Relaxed structures from a DFT study of the Te vacancy at the coherent twin boundary on (111) in CdTe (F-43m)

They can include metastable forms and reference structures, such as a clean host or a free molecule. Learned potentials proposed many of the starting structures, and made any amorphous part.

A guest at one site (Cd120Te119), relaxed in r2SCAN:
239
Lattice="13.9106 -8.0313 0 0 16.0625 0 0 0 37.8799" pbc="T T T"
Te 11.589 -4.015 2.798
Te 4.638 -0.075 2.802
Te 9.312 -0.023 2.784
Te 13.907 0.001 2.798
Te 2.256 4.05 2.802
Te 11.599 4.017 2.798
Te 7.022 4.051 2.801
Te 9.281 8.032 2.798
Te 13.875 8.008 2.783
Te 4.639 8.072 2.784
Te 2.32 12.039 2.798
Te 6.957 12.039 2.798
Cd 4.639 2.676 3.031
Cd 9.275 -5.356 3.732
Cd 13.87 -5.405 3.711
Cd 7.02 -1.353 3.711
Cd 9.318 2.627 3.712
Cd 2.341 6.752 3.711
Cd 6.937 6.752 3.711
Cd 0.001 10.707 3.732
Cd 2.257 14.71 3.71
Cd 11.622 -1.357 3.769
Cd 11.566 6.675 3.769
Cd 4.638 10.738 3.769
Te 13.862 -5.304 6.571
Te 6.926 -1.407 6.571
Te 11.576 -1.335 6.612
Te 9.318 2.728 6.572
Te 2.247 6.696 6.571
Te 7.024 6.701 6.572
Te 11.604 6.696 6.612
Te 0 10.703 6.58
Te 4.635 10.688 6.612
Te 9.272 10.706 6.58
Te 2.34 14.651 6.571
Cd 9.277 -2.708 7.571
Cd 11.621 1.342 7.571
Cd 13.9 5.319 7.571
Cd 2.296 9.384 7.571
Cd 6.976 9.389 7.571
Cd 11.559 9.373 7.571
Cd 13.861 -2.654 7.656
Cd 9.319 5.377 7.655
Cd 4.636 13.326 7.656
Cd 1.704 0.98 7.801
Cd 7.557 0.987 7.801
Cd 4.636 6.049 7.801
Te 9.274 -2.686 10.407
Te 11.593 1.332 10.407
Te 13.905 5.345 10.407
Te 2.314 9.369 10.407
Te 6.953 9.368 10.406
Te 11.585 9.363 10.407
Te 13.908 -2.682 10.464
Te 2.287 1.317 10.481
Te 6.98 1.319 10.483
Te 9.271 5.349 10.464
Te 4.635 5.381 10.482
Te 4.635 13.381 10.464
Cd 13.861 -5.354 11.434
Cd 6.972 -1.386 11.434
Cd 11.575 -1.336 11.394
Cd 4.633 2.671 11.367
Cd 9.317 2.677 11.434
Cd 13.907 2.671 11.385
Cd 2.289 6.725 11.434
Cd 6.98 6.725 11.434
Cd 11.604 6.696 11.394
Cd 4.634 10.687 11.394
Cd 9.27 10.703 11.385
Cd 2.297 14.676 11.434
Te 13.904 -5.359 14.243
Te 6.962 -1.347 14.243
Te 11.591 -1.34 14.215
Te 4.638 2.674 14.186
Te 9.283 2.673 14.243
Te 2.317 6.697 14.243
Te 6.959 6.697 14.243
Te 11.596 6.691 14.215
Te 0.001 10.706 14.207
Te 4.638 10.703 14.215
Te 9.275 10.705 14.207
Te 2.315 14.715 14.243
Cd 11.581 -4.013 15.182
Cd 4.638 -0.002 15.173
Cd 9.283 -0.008 15.192
Cd 13.901 0.005 15.182
Cd 2.321 4.012 15.173
Cd 6.955 4.012 15.172
Cd 11.606 4.018 15.182
Cd 4.638 8.038 15.192
Cd 9.286 8.036 15.182
Cd 13.904 8.024 15.192
Cd 2.319 12.03 15.182
Cd 6.958 12.03 15.182
Te 6.96 -4.019 18.005
Te 11.594 -4.016 18.005
Te 0.003 -0.002 18.013
Te 4.641 0.003 17.997
Te 9.279 -0.002 18.013
Te 2.326 4.012 17.997
Te 6.956 4.012 17.997
Te 11.599 4.016 18.005
Te 0.002 8.032 18.005
Te 4.641 8.032 18.013
Te 9.28 8.032 18.005
Te 2.322 12.043 18.005
Cd 4.641 -2.676 18.946
Cd 0.006 5.352 18.946
Cd 9.276 5.352 18.946
Cd 11.595 -6.692 18.958
Cd 9.276 -2.68 18.958
Cd 2.323 1.338 18.954
Cd 6.958 1.338 18.953
Cd 11.597 1.34 18.958
Cd 4.641 5.352 18.953
Cd 2.32 9.369 18.958
Cd 6.962 9.368 18.958
Cd 0.006 13.382 18.958
Te 11.599 -6.691 21.786
Te 4.643 -2.675 21.777
Te 9.28 -2.677 21.786
Te 2.326 1.34 21.782
Te 6.961 1.34 21.782
Te 11.599 1.34 21.786
Te 0.008 5.354 21.777
Te 4.643 5.354 21.782
Te 9.279 5.354 21.777
Te 2.324 9.37 21.786
Te 6.962 9.37 21.786
Te 0.007 13.386 21.786
Cd 9.28 -5.354 22.728
Cd 2.327 -1.338 22.724
Cd 6.96 -1.338 22.724
Cd 11.601 -1.339 22.723
Cd 0.007 2.679 22.724
Cd 4.643 2.678 22.725
Cd 9.279 2.679 22.724
Cd 2.324 6.692 22.724
Cd 6.962 6.692 22.724
Cd 11.596 6.692 22.723
Cd 0.006 10.709 22.728
Cd 4.643 10.711 22.723
Te 9.283 -5.352 25.562
Te 2.328 -1.336 25.558
Te 6.963 -1.336 25.558
Te 11.602 -1.337 25.558
Te 0.01 2.68 25.558
Te 4.646 2.679 25.56
Te 9.282 2.68 25.558
Te 2.327 6.694 25.558
Te 6.964 6.694 25.558
Te 11.6 6.695 25.558
Te 0.009 10.711 25.562
Te 4.646 10.712 25.558
Cd 6.964 -4.012 26.5
Cd 11.602 -4.013 26.5
Cd 0.009 0.002 26.496
Cd 4.646 0.003 26.502
Cd 9.283 0.002 26.496
Cd 2.328 4.018 26.502
Cd 6.963 4.018 26.502
Cd 11.6 4.018 26.5
Cd 0.009 8.033 26.5
Cd 4.646 8.034 26.496
Cd 9.282 8.033 26.5
Cd 2.328 12.05 26.5
Te 6.964 -4.011 29.345
Te 11.603 -4.014 29.345
Te 0.009 0.003 29.342
Te 4.646 0.004 29.347
Te 9.282 0.003 29.342
Te 2.328 4.018 29.347
Te 6.963 4.017 29.347
Te 11.599 4.017 29.345
Te 0.01 8.032 29.345
Te 4.646 8.033 29.342
Te 9.281 8.032 29.345
Te 2.328 12.052 29.345
Cd 9.283 -5.352 30.271
Cd 2.327 -1.334 30.277
Cd 6.965 -1.334 30.278
Cd 11.6 -1.335 30.272
Cd 0.01 2.678 30.277
Cd 4.646 2.68 30.281
Cd 9.281 2.678 30.277
Cd 2.33 6.695 30.278
Cd 6.962 6.695 30.277
Cd 11.602 6.696 30.272
Cd 0.009 10.711 30.271
Cd 4.646 10.71 30.272
Te 9.281 -5.353 33.115
Te 2.325 -1.334 33.123
Te 6.963 -1.334 33.123
Te 11.595 -1.335 33.116
Te 0.01 2.676 33.123
Te 4.644 2.679 33.128
Te 9.278 2.676 33.122
Te 2.329 6.693 33.123
Te 6.959 6.693 33.122
Te 11.604 6.697 33.116
Te 0.007 10.71 33.115
Te 4.644 10.705 33.116
Cd 11.598 -6.689 34.042
Cd 4.644 -2.68 34.031
Cd 9.28 -2.678 34.043
Cd 11.601 1.342 34.042
Cd 0.004 5.358 34.031
Cd 9.284 5.358 34.03
Cd 2.323 9.372 34.043
Cd 6.965 9.371 34.042
Cd 0.008 13.385 34.042
Cd 2.327 1.341 34.056
Cd 6.961 1.341 34.056
Cd 4.644 5.354 34.056
Te 11.597 -6.687 36.893
Te 9.274 -2.68 36.894
Te 13.897 -2.666 36.883
Te 2.328 1.341 36.913
Te 6.955 1.342 36.913
Te 11.598 1.344 36.893
Te 4.642 5.348 36.913
Te 9.298 5.365 36.883
Te 2.318 9.368 36.894
Te 6.965 9.367 36.893
Te 0.01 13.382 36.893
Te 4.642 13.364 36.883
Cd 11.591 -4.014 37.824
Cd 4.642 -0.036 37.8
Cd 9.284 -0.003 37.802
Cd 2.293 4.033 37.8
Cd 6.992 4.034 37.8
Cd 11.604 4.017 37.823
Cd 0 8.036 37.824
Cd 4.642 8.037 37.802
Cd 9.283 8.036 37.823
Cd 2.322 12.041 37.824
Cd 6.962 12.04 37.824
Cd 0 16.06 37.801

A guest at one site (Cd120Te119), relaxed in r2SCAN:
239
Lattice="13.9106 -8.0313 0 0 16.0625 0 0 0 37.8799" pbc="T T T"
Te 11.59 -4.019 2.806
Te 4.637 0.003 2.825
Te 9.273 -0.004 2.805
Te 13.908 -0.002 2.806
Te 2.325 4.008 2.825
Te 6.95 4.008 2.825
Te 11.596 4.013 2.806
Te 4.637 8.026 2.805
Te 9.277 8.029 2.806
Te 2.319 12.039 2.806
Te 6.956 12.039 2.806
Te 0.001 16.059 2.805
Cd 13.906 -5.358 3.725
Cd 6.958 -1.347 3.725
Cd 11.591 -1.342 3.729
Cd 9.279 2.673 3.725
Cd 2.316 6.692 3.725
Cd 6.959 6.693 3.725
Cd 11.595 6.689 3.729
Cd 0.001 10.704 3.736
Cd 4.638 10.702 3.729
Cd 9.274 10.704 3.736
Cd 2.317 14.715 3.725
Cd 4.637 2.673 3.772
Te 13.893 -5.356 6.579
Te 6.956 -1.36 6.579
Te 11.582 -1.34 6.581
Te 4.634 2.67 6.649
Te 9.286 2.675 6.579
Te 13.908 2.67 6.587
Te 2.305 6.697 6.579
Te 6.964 6.697 6.579
Te 11.597 6.691 6.581
Te 4.634 10.693 6.581
Te 9.271 10.702 6.587
Te 2.312 14.703 6.579
Cd 9.276 -2.689 7.522
Cd 13.899 -2.678 7.496
Cd 2.275 1.308 7.494
Cd 6.993 1.309 7.493
Cd 11.596 1.33 7.522
Cd 13.903 5.343 7.521
Cd 4.634 5.395 7.493
Cd 9.28 5.353 7.495
Cd 2.314 9.371 7.522
Cd 6.954 9.371 7.522
Cd 11.582 9.361 7.522
Cd 4.634 13.369 7.496
Te 9.274 -2.688 10.382
Te 13.872 -2.664 10.361
Te 2.242 1.29 10.38
Te 7.024 1.291 10.379
Te 11.593 1.331 10.382
Te 13.904 5.344 10.382
Te 4.634 5.43 10.379
Te 9.306 5.368 10.361
Te 2.313 9.368 10.382
Te 6.954 9.367 10.382
Te 11.584 9.362 10.382
Te 4.633 13.338 10.361
Cd 4.633 2.67 10.516
Cd 13.865 -5.311 11.299
Cd 6.93 -1.406 11.298
Cd 11.563 -1.33 11.347
Cd 9.311 2.721 11.298
Cd 13.907 2.671 11.321
Cd 2.251 6.697 11.298
Cd 7.016 6.696 11.298
Cd 11.615 6.701 11.347
Cd 4.634 10.672 11.347
Cd 9.271 10.701 11.321
Cd 2.337 14.656 11.299
Te 13.869 -5.406 14.157
Te 7.016 -1.351 14.155
Te 11.611 -1.354 14.187
Te 9.315 2.625 14.156
Te 2.342 6.744 14.155
Te 6.936 6.747 14.156
Te 11.574 6.677 14.187
Te 0 10.702 14.167
Te 4.637 10.725 14.187
Te 9.272 10.704 14.167
Te 2.257 14.707 14.157
Cd 11.561 -4.026 15.152
Cd 9.321 -0.032 15.207
Cd 13.904 0.022 15.152
Cd 11.623 4.005 15.153
Cd 13.863 7.999 15.207
Cd 4.637 8.081 15.207
Cd 9.284 8.056 15.152
Cd 2.298 12.018 15.152
Cd 6.975 12.023 15.152
Cd 4.636 -0.673 15.39
Cd 1.739 4.344 15.39
Cd 7.539 4.348 15.39
Te 6.959 -4.002 17.983
Te 11.61 -4.025 17.983
Te 9.316 -0.024 18.013
Te 11.582 4.006 17.983
Te 0.018 8.02 17.983
Te 9.265 8.02 17.983
Te 13.877 8.007 18.013
Te 4.641 8.073 18.013
Te 2.323 12.06 17.983
Te 4.64 0.017 18.059
Te 2.339 4.003 18.06
Te 6.943 4.004 18.06
Cd 9.29 -2.71 18.966
Cd 13.897 -2.669 18.999
Cd 2.254 1.297 18.984
Cd 7.026 1.296 18.982
Cd 11.629 1.341 18.966
Cd 13.902 5.322 18.966
Cd 4.64 5.43 18.982
Cd 9.295 5.362 18.999
Cd 2.302 9.393 18.966
Cd 6.98 9.394 18.966
Cd 11.564 9.372 18.966
Cd 4.641 13.364 18.999
Te 11.594 -6.693 21.787
Te 4.644 -2.681 21.808
Te 9.283 -2.682 21.787
Te 2.323 1.337 21.797
Te 6.965 1.337 21.796
Te 11.605 1.338 21.787
Te 0.004 5.355 21.808
Te 4.644 5.357 21.796
Te 9.283 5.355 21.808
Te 2.323 9.374 21.787
Te 6.965 9.374 21.787
Te 0.004 13.38 21.787
Cd 6.97 -1.344 22.749
Cd 4.644 2.677 22.746
Cd 9.289 2.672 22.75
Cd 2.324 6.702 22.75
Cd 6.963 6.702 22.75
Cd 9.281 -5.354 22.755
Cd 13.908 -5.359 22.75
Cd 11.591 -1.334 22.751
Cd 11.606 6.697 22.751
Cd 0.007 10.708 22.755
Cd 4.644 10.699 22.751
Cd 2.317 14.718 22.75
Te 9.283 -5.353 25.577
Te 2.326 -1.338 25.574
Te 6.966 -1.338 25.573
Te 11.6 -1.336 25.575
Te 0.008 2.677 25.574
Te 4.646 2.678 25.569
Te 9.284 2.677 25.573
Te 2.328 6.695 25.573
Te 6.964 6.695 25.573
Te 11.603 6.695 25.574
Te 0.009 10.71 25.577
Te 4.646 10.708 25.575
Cd 6.963 -4.015 26.528
Cd 11.602 -4.014 26.528
Cd 0.009 0.001 26.532
Cd 4.646 0 26.524
Cd 9.283 0.001 26.532
Cd 2.327 4.017 26.524
Cd 6.965 4.017 26.524
Cd 11.601 4.018 26.528
Cd 0.009 8.031 26.528
Cd 4.646 8.032 26.532
Cd 9.283 8.031 26.528
Cd 2.329 12.048 26.528
Te 6.963 -4.014 29.362
Te 11.601 -4.015 29.362
Te 0.008 0 29.365
Te 4.645 0.001 29.358
Te 9.282 0.001 29.365
Te 2.327 4.016 29.358
Te 6.963 4.016 29.358
Te 11.6 4.016 29.362
Te 0.009 8.031 29.362
Te 4.645 8.032 29.365
Te 9.282 8.031 29.362
Te 2.327 12.048 29.362
Cd 9.282 -5.354 30.304
Cd 2.328 -1.337 30.306
Cd 6.962 -1.337 30.306
Cd 11.602 -1.338 30.307
Cd 0.01 2.679 30.306
Cd 4.645 2.678 30.304
Cd 9.281 2.679 30.306
Cd 2.327 6.692 30.306
Cd 6.964 6.692 30.306
Cd 11.599 6.693 30.307
Cd 0.008 10.709 30.304
Cd 4.645 10.71 30.307
Te 9.28 -5.355 33.136
Te 2.325 -1.338 33.139
Te 6.96 -1.338 33.139
Te 11.6 -1.341 33.14
Te 0.007 2.676 33.139
Te 4.643 2.676 33.137
Te 9.278 2.676 33.139
Te 2.325 6.691 33.139
Te 6.961 6.691 33.139
Te 11.596 6.691 33.14
Te 0.006 10.707 33.136
Te 4.643 10.71 33.14
Cd 11.598 -6.694 34.072
Cd 4.643 -2.676 34.079
Cd 9.28 -2.678 34.072
Cd 2.326 1.338 34.076
Cd 6.96 1.338 34.076
Cd 11.598 1.338 34.072
Cd 0.008 5.352 34.079
Cd 4.643 5.352 34.076
Cd 9.278 5.352 34.079
Cd 2.325 9.369 34.072
Cd 6.961 9.369 34.072
Cd 0.006 13.385 34.072
Te 11.596 -6.695 36.911
Te 4.64 -2.675 36.919
Te 9.277 -2.68 36.911
Te 2.323 1.337 36.917
Te 6.957 1.337 36.916
Te 11.595 1.336 36.911
Te 0.008 5.349 36.919
Te 4.64 5.35 36.916
Te 9.273 5.349 36.919
Te 2.322 9.367 36.911
Te 6.959 9.367 36.911
Te 0.004 13.383 36.911
Cd 6.959 -4.019 37.841
Cd 11.595 -4.018 37.841
Cd 0.003 -0.003 37.839
Cd 9.277 -0.003 37.84
Cd 11.596 4.013 37.84
Cd 0.003 8.029 37.841
Cd 4.64 8.029 37.84
Cd 9.278 8.029 37.841
Cd 2.322 12.044 37.841
Cd 4.64 0.002 37.855
Cd 2.326 4.011 37.855
Cd 6.955 4.011 37.855

A guest at one site (Cd120Te119), relaxed in r2SCAN:
239
Lattice="13.9106 -8.0313 0 0 16.0625 0 0 0 37.8799" pbc="T T T"
Te 11.53 -4.009 2.789
Te 4.676 0.046 2.79
Te 9.273 -0.002 2.801
Te 13.908 -0.023 2.822
Te 2.378 4.026 2.79
Te 6.972 4.025 2.822
Te 11.611 3.955 2.79
Te 4.635 8.032 2.801
Te 9.231 8.077 2.79
Te 2.293 11.99 2.789
Te 6.935 12.056 2.822
Cd 6.985 -1.333 3.785
Cd 11.571 -1.321 3.784
Cd 9.262 2.646 3.785
Cd 13.909 2.622 3.84
Cd 4.682 2.703 3.84
Cd 2.338 6.715 3.785
Cd 6.923 6.697 3.785
Cd 4.642 10.681 3.784
Cd 9.225 10.734 3.84
Cd 2.897 -1.674 4.024
Cd -0.001 3.346 4.024
Cd 11.005 6.353 4.024
Te 11.588 -1.358 6.616
Te 6.936 -1.335 6.616
Te 13.905 2.63 6.647
Te 4.669 2.695 6.647
Te 9.282 2.682 6.616
Te 2.312 6.673 6.616
Te 6.964 6.696 6.617
Te 4.618 10.714 6.616
Te 9.231 10.726 6.647
Te 13.906 -5.377 6.693
Te 11.604 6.699 6.694
Te 2.297 14.73 6.693
Cd 13.905 -2.661 7.638
Cd 9.256 -2.65 7.605
Cd 6.983 1.33 7.604
Cd 11.567 1.309 7.605
Cd 2.381 1.374 7.624
Cd 9.251 5.341 7.638
Cd 13.906 5.273 7.622
Cd 4.644 5.381 7.604
Cd 2.334 9.34 7.604
Cd 6.917 9.362 7.604
Cd 11.52 9.406 7.622
Cd 4.649 13.372 7.638
Te 9.269 -2.678 10.43
Te 2.315 1.336 10.441
Te 6.952 1.334 10.43
Te 11.585 1.334 10.43
Te 13.906 5.35 10.44
Te 4.632 5.353 10.43
Te 2.316 9.366 10.43
Te 6.949 9.365 10.43
Te 11.586 9.367 10.44
Te 13.906 -2.672 10.452
Te 9.262 5.346 10.452
Te 4.64 13.378 10.452
Cd 13.905 -5.352 11.396
Cd 6.96 -1.338 11.4
Cd 11.579 -1.336 11.4
Cd 4.638 2.677 11.393
Cd 9.268 2.664 11.4
Cd 13.906 2.667 11.392
Cd 2.322 6.695 11.4
Cd 6.941 6.693 11.4
Cd 11.583 6.687 11.396
Cd 4.633 10.695 11.4
Cd 9.263 10.708 11.392
Cd 2.318 14.718 11.396
Te 13.909 -5.356 14.218
Te 6.955 -1.339 14.221
Te 11.589 -1.339 14.221
Te 4.637 2.677 14.215
Te 9.272 2.674 14.221
Te 13.909 2.674 14.215
Te 2.318 6.692 14.221
Te 6.953 6.692 14.221
Te 11.591 6.691 14.218
Te 4.635 10.705 14.221
Te 9.271 10.708 14.215
Te 2.317 14.723 14.218
Cd 11.589 -4.017 15.166
Cd 4.635 0 15.166
Cd 9.272 -0.001 15.174
Cd 13.909 -0.002 15.168
Cd 2.318 4.014 15.166
Cd 6.954 4.014 15.168
Cd 11.592 4.013 15.166
Cd 4.635 8.03 15.174
Cd 9.272 8.031 15.166
Cd 13.909 8.03 15.168
Cd 2.316 12.044 15.166
Cd 6.953 12.046 15.168
Te 6.956 -4.015 17.996
Te 11.593 -4.016 17.995
Te 0.001 0 17.997
Te 4.638 0.001 17.995
Te 9.275 0.001 18.001
Te 2.32 4.016 17.995
Te 6.957 4.016 17.997
Te 11.594 4.016 17.995
Te 0.001 8.032 17.996
Te 4.638 8.032 18.001
Te 9.275 8.032 17.995
Te 2.319 12.047 17.995
Cd 11.593 -6.692 18.939
Cd 4.637 -2.676 18.938
Cd 9.275 -2.678 18.94
Cd 2.32 1.339 18.939
Cd 6.955 1.34 18.94
Cd 11.594 1.34 18.94
Cd 0.001 5.354 18.938
Cd 4.638 5.353 18.94
Cd 9.276 5.355 18.938
Cd 2.319 9.371 18.94
Cd 6.958 9.371 18.94
Cd 0.001 13.386 18.939
Te 11.596 -6.69 21.774
Te 4.64 -2.674 21.772
Te 9.277 -2.676 21.774
Te 2.322 1.341 21.774
Te 6.959 1.342 21.774
Te 11.597 1.341 21.774
Te 0.004 5.355 21.772
Te 4.641 5.355 21.774
Te 9.278 5.357 21.772
Te 2.321 9.372 21.774
Te 6.96 9.373 21.774
Te 0.004 13.387 21.774
Cd 9.278 -5.352 22.712
Cd 2.322 -1.336 22.71
Cd 6.958 -1.336 22.708
Cd 11.596 -1.337 22.708
Cd 0.004 2.679 22.71
Cd 4.64 2.679 22.712
Cd 9.278 2.68 22.708
Cd 2.322 6.694 22.708
Cd 6.96 6.695 22.708
Cd 11.596 6.695 22.71
Cd 0.004 10.711 22.712
Cd 4.64 10.711 22.708
Te 6.96 -1.334 25.548
Te 11.599 -1.337 25.548
Te 9.282 2.682 25.548
Te 2.325 6.695 25.548
Te 6.963 6.698 25.548
Te 4.642 10.713 25.548
Te 9.281 -5.35 25.552
Te 2.324 -1.334 25.55
Te 0.006 2.68 25.55
Te 4.643 2.681 25.552
Te 11.6 6.697 25.55
Te 0.007 10.713 25.552
Cd 6.96 -4.011 26.481
Cd 11.6 -4.012 26.487
Cd 0.007 0.004 26.488
Cd 4.642 0.003 26.486
Cd 9.28 0.004 26.479
Cd 2.323 4.019 26.486
Cd 6.963 4.02 26.481
Cd 11.599 4.021 26.486
Cd 0.006 8.034 26.481
Cd 4.643 8.035 26.479
Cd 9.281 8.034 26.486
Cd 2.325 12.052 26.487
Te 6.957 -4.009 29.332
Te 11.601 -4.013 29.339
Te 0.007 0.004 29.341
Te 4.641 0.002 29.338
Te 9.28 0.004 29.33
Te 2.322 4.018 29.338
Te 6.966 4.022 29.332
Te 11.598 4.023 29.338
Te 0.006 8.03 29.332
Te 4.643 8.035 29.33
Te 9.283 8.034 29.338
Te 2.325 12.054 29.339
Cd 9.276 -5.348 30.248
Cd 4.647 2.683 30.247
Cd 0.006 10.708 30.248
Cd 2.323 -1.333 30.271
Cd 6.964 -1.332 30.259
Cd 11.596 -1.334 30.259
Cd 0.007 2.679 30.271
Cd 9.281 2.679 30.259
Cd 2.328 6.697 30.259
Cd 6.96 6.699 30.259
Cd 11.601 6.698 30.271
Cd 4.643 10.71 30.259
Te 9.259 -5.34 33.1
Te 2.317 -1.332 33.127
Te 6.961 -1.33 33.109
Te 11.591 -1.337 33.109
Te 0.005 2.673 33.127
Te 4.661 2.691 33.1
Te 9.282 2.676 33.109
Te 2.328 6.694 33.109
Te 6.958 6.701 33.109
Te 11.603 6.699 33.127
Te 0.005 10.689 33.1
Te 4.638 10.707 33.109
Cd 11.565 -6.672 34.015
Cd 4.646 -2.677 34.013
Cd 9.275 -2.669 34.041
Cd 6.966 1.342 34.041
Cd 11.595 1.336 34.042
Cd 2.355 1.36 34.015
Cd 0.005 5.362 34.013
Cd 4.645 5.362 34.041
Cd 9.274 5.354 34.012
Cd 2.326 9.367 34.041
Cd 6.954 9.373 34.042
Cd 0.005 13.352 34.015
Te 11.53 -6.656 36.897
Te 4.673 -2.696 36.875
Te 9.272 -2.673 36.895
Te 6.961 1.341 36.895
Te 11.592 1.336 36.896
Te 2.385 1.377 36.897
Te 9.24 5.335 36.874
Te 0.002 5.395 36.875
Te 4.642 5.358 36.895
Te 2.321 9.366 36.895
Te 6.953 9.371 36.896
Te 0.001 13.313 36.896
Cd 0.002 0.001 37.128
Cd 11.616 -3.955 37.809
Cd 4.679 -0.049 37.81
Cd 9.275 0.001 37.832
Cd 11.53 4.007 37.809
Cd 2.298 4.077 37.81
Cd 4.639 8.032 37.832
Cd 9.235 7.982 37.809
Cd 2.384 12.037 37.809
Cd 6.982 -4.029 37.86
Cd 6.932 4.002 37.86
Cd 0.001 8.061 37.86
